Relaxed surfaces of SiHfAs (I4/mmm)

Miller indices refer to the conventional cell with roughly a = 3.6 Å, c = 16.6 Å. A slab's termination, or an adsorbate's site, needn't be the most stable one. Unless it was free, the lattice is the bulk crystal's, which may come from another functional.

A (001) slab (4 As, 4 Hf and 4 Si atoms), relaxed in r2SCAN:
12
Lattice="3.5839 0 0 0 3.5839 0 0 0 29.6852" pbc="T T F"
As 0 0 7.507
Hf 1.792 1.792 8.451
Si 1.792 0 10.693
Si 0 1.792 10.693
Hf 1.792 1.792 12.921
As 0 0 13.903
As 1.792 1.792 15.782
Hf 0 0 16.764
Si 1.792 0 18.993
Si 0 1.792 18.993
Hf 0 0 21.234
As 1.792 1.792 22.178

A (001) slab (4 As, 4 Hf and 4 Si atoms), relaxed in RPBE:
12
Lattice="3.6206 0 0 0 3.6206 0 0 0 29.8473" pbc="T T F"
As 0 0 7.489
Hf 1.81 1.81 8.477
Si 1.81 0 10.728
Si 0 1.81 10.728
Hf 1.81 1.81 12.972
As 0 0 13.981
As 1.81 1.81 15.866
Hf 0 0 16.875
Si 1.81 0 19.119
Si 0 1.81 19.119
Hf 0 0 21.37
As 1.81 1.81 22.358

A (001) slab with H added as an adsorbate (16 As, 1 H, 16 Hf and 16 Si atoms), relaxed in RPBE with the first 24 atoms held:
49
Lattice="7.2413 0 0 0 7.2413 0 0 0 29.8473" pbc="T T F"
As 0 0 6.239
As 3.621 0 6.239
As 0 3.621 6.239
As 3.621 3.621 6.239
Hf 1.81 1.81 7.227
Hf 5.431 1.81 7.227
Hf 1.81 5.431 7.227
Hf 5.431 5.431 7.227
Si 1.81 0 9.478
Si 5.431 0 9.478
Si 0 1.81 9.478
Si 3.621 1.81 9.478
Si 1.81 3.621 9.478
Si 5.431 3.621 9.478
Si 0 5.431 9.478
Si 3.621 5.431 9.478
Hf 1.81 1.81 11.722
Hf 5.431 1.81 11.722
Hf 1.81 5.431 11.722
Hf 5.431 5.431 11.722
As 0 0 12.731
As 3.621 0 12.731
As 0 3.621 12.731
As 3.621 3.621 12.731
As 1.81 1.81 14.603
As 5.431 1.81 14.62
As 1.81 5.431 14.62
As 5.431 5.431 14.611
Hf 0.001 0.001 15.631
Hf 3.62 0.001 15.631
Hf 0.001 3.62 15.631
Hf 3.62 3.62 15.631
Si 3.63 1.81 17.871
Si 7.232 1.81 17.871
Si 1.81 3.63 17.871
Si 5.431 3.628 17.858
Si 3.628 5.431 17.858
Si 7.234 5.431 17.858
Si 1.81 7.232 17.871
Si 5.431 7.234 17.858
Hf 3.653 3.653 20.103
Hf 7.209 3.653 20.103
Hf 3.653 7.209 20.103
Hf 7.209 7.209 20.103
As 1.81 1.81 21.115
As 5.431 1.81 21.093
As 1.81 5.431 21.093
As 5.431 5.431 21.154
H 1.81 1.81 22.638
